Relaxed structures: Co3Cu3Te8

One point defect at a time was put into Co3Cu3Te8: Co vacancy; Cu-on-Te antisite (next to 2 Co and 2 Cu). The perfect cell has 28 atoms. Its lattice was held, and the atoms relaxed.

Co3Cu3Te8 (R-3m), relaxed in r2SCAN:
{"group": "R-3m", "cell": {"a": 7.567, "c": 19.001}, "sites": [["Co", "9d", 0, 0.5, 0.5], ["Cu", "3a", 0, 0, 0], ["Cu", "6c", 0, 0, 0.3737], ["Te", "6c", 0, 0, 0.238], ["Te", "18h", 0.0258, 0.5129, 0.7577]]}

Co3Cu3Te8 (R-3m), relaxed in PBEsol:
{"group": "R-3m", "cell": {"a": 7.483, "c": 18.747}, "sites": [["Co", "9d", 0, 0.5, 0.5], ["Cu", "3a", 0, 0, 0], ["Cu", "6c", 0, 0, 0.3733], ["Te", "6c", 0, 0, 0.2374], ["Te", "18h", 0.0261, 0.5131, 0.7578]]}

A neutral Co vacancy in Co3Cu3Te8 (R-3m), 28-atom cell, relaxed in r2SCAN:
{"group": "C2/m", "cell": {"a": 13.106, "b": 7.567, "c": 13.4, "beta": 109.03}, "sites": [["Co", "2d", 0, 0.5, 0.5], ["Co", "4e", 0.25, 0.25, 0], ["Co", "4f", 0.25, 0.25, 0.5], ["Cu", "4i", 0.0635, 0.5, 0.1887], ["Cu", "4i", 0.0645, 0, 0.6827], ["Cu", "4i", 0.2405, 0, 0.2445], ["Te", "4i", 0.1303, 0.5, 0.3922], ["Te", "4i", 0.1402, 0, 0.3854], ["Te", "4i", 0.1463, 0.5, 0.8822], ["Te", "4i", 0.1489, 0, 0.8805], ["Te", "8j", 0.1127, 0.2341, 0.0976], ["Te", "8j", 0.1298, 0.2724, 0.614]]}

A neutral Co vacancy in Co3Cu3Te8 (R-3m), 28-atom cell, relaxed in PBEsol:
{"group": "C2/m", "cell": {"a": 12.96, "b": 7.483, "c": 13.223, "beta": 109.07}, "sites": [["Co", "2d", 0, 0.5, 0.5], ["Co", "4e", 0.25, 0.25, 0], ["Co", "4f", 0.25, 0.25, 0.5], ["Cu", "4i", 0.0638, 0.5, 0.1898], ["Cu", "4i", 0.0651, 0, 0.6834], ["Cu", "4i", 0.2394, 0, 0.2437], ["Te", "4i", 0.1306, 0.5, 0.3933], ["Te", "4i", 0.14, 0, 0.3869], ["Te", "4i", 0.1446, 0, 0.8828], ["Te", "4i", 0.1456, 0.5, 0.8832], ["Te", "8j", 0.113, 0.2332, 0.0985], ["Te", "8j", 0.1305, 0.2735, 0.6147]]}

A neutral Cu-on-Te antisite (next to 2 Co and 2 Cu) in Co3Cu3Te8 (R-3m), 28-atom cell, relaxed in r2SCAN:
28
Lattice="-3.7834 6.553 0 3.7834 6.553 0 -3.7834 2.1843 -12.6676" pbc="T T T"
Cu -3.76 6.539 -11.933
Te -3.748 4.183 -10.95
Te -5.802 7.719 -10.93
Te -1.713 7.707 -10.95
Te -3.756 10.906 -10.854
Co -5.641 9.822 -9.472
Co -1.858 9.81 -9.522
Co -3.76 13.08 -9.472
Te -1.735 5.37 -8.055
Te 0.001 8.737 -8.118
Te -3.723 8.919 -8.023
Te -2.019 11.87 -8.023
Cu -3.764 6.542 -7.117
Cu -3.726 10.889 -6.255
Cu -0.04 8.761 -5.545
Te -1.753 3.376 -4.604
Te -0.016 6.383 -4.604
Te -3.815 6.571 -4.55
Cu -2.114 9.958 -4.445
Co -0.077 2.19 -3.168
Co -1.907 5.47 -3.196
Co 1.849 5.524 -3.168
Te -0.002 4.37 -1.873
Te -2.046 7.608 -1.821
Te -0.045 11.074 -1.821
Te 2.017 7.573 -1.737
Cu -0.03 8.754 -0.763
Cu -3.767 6.543 -0.045

A neutral Cu-on-Te antisite (next to 2 Co and 2 Cu) in Co3Cu3Te8 (R-3m), 28-atom cell, relaxed in PBEsol:
28
Lattice="-3.7413 6.4801 0 3.7413 6.4801 0 -3.7413 2.16 -12.4978" pbc="T T T"
Cu -3.712 6.463 -11.784
Te -3.69 4.131 -10.799
Te -5.734 7.631 -10.777
Te -1.681 7.611 -10.799
Te -3.703 10.778 -10.698
Co -1.823 9.693 -9.403
Co -5.565 9.707 -9.339
Co -3.706 12.926 -9.339
Te 0.012 8.633 -8.017
Te -1.687 5.294 -7.929
Te -3.664 8.813 -7.921
Te -1.982 11.726 -7.921
Cu -3.707 6.46 -7.024
Cu -3.65 10.747 -6.143
Cu -0.105 8.701 -5.461
Te -1.758 3.344 -4.55
Te -0.034 6.33 -4.55
Te -3.787 6.507 -4.486
Cu -2.081 9.842 -4.363
Co -1.899 5.416 -3.156
Co -0.089 2.178 -3.137
Co 1.811 5.468 -3.137
Te -0.016 4.329 -1.859
Te -2.036 7.534 -1.809
Te -0.06 10.957 -1.809
Te 1.987 7.493 -1.713
Cu -0.04 8.663 -0.746
Cu -3.719 6.467 -0.049
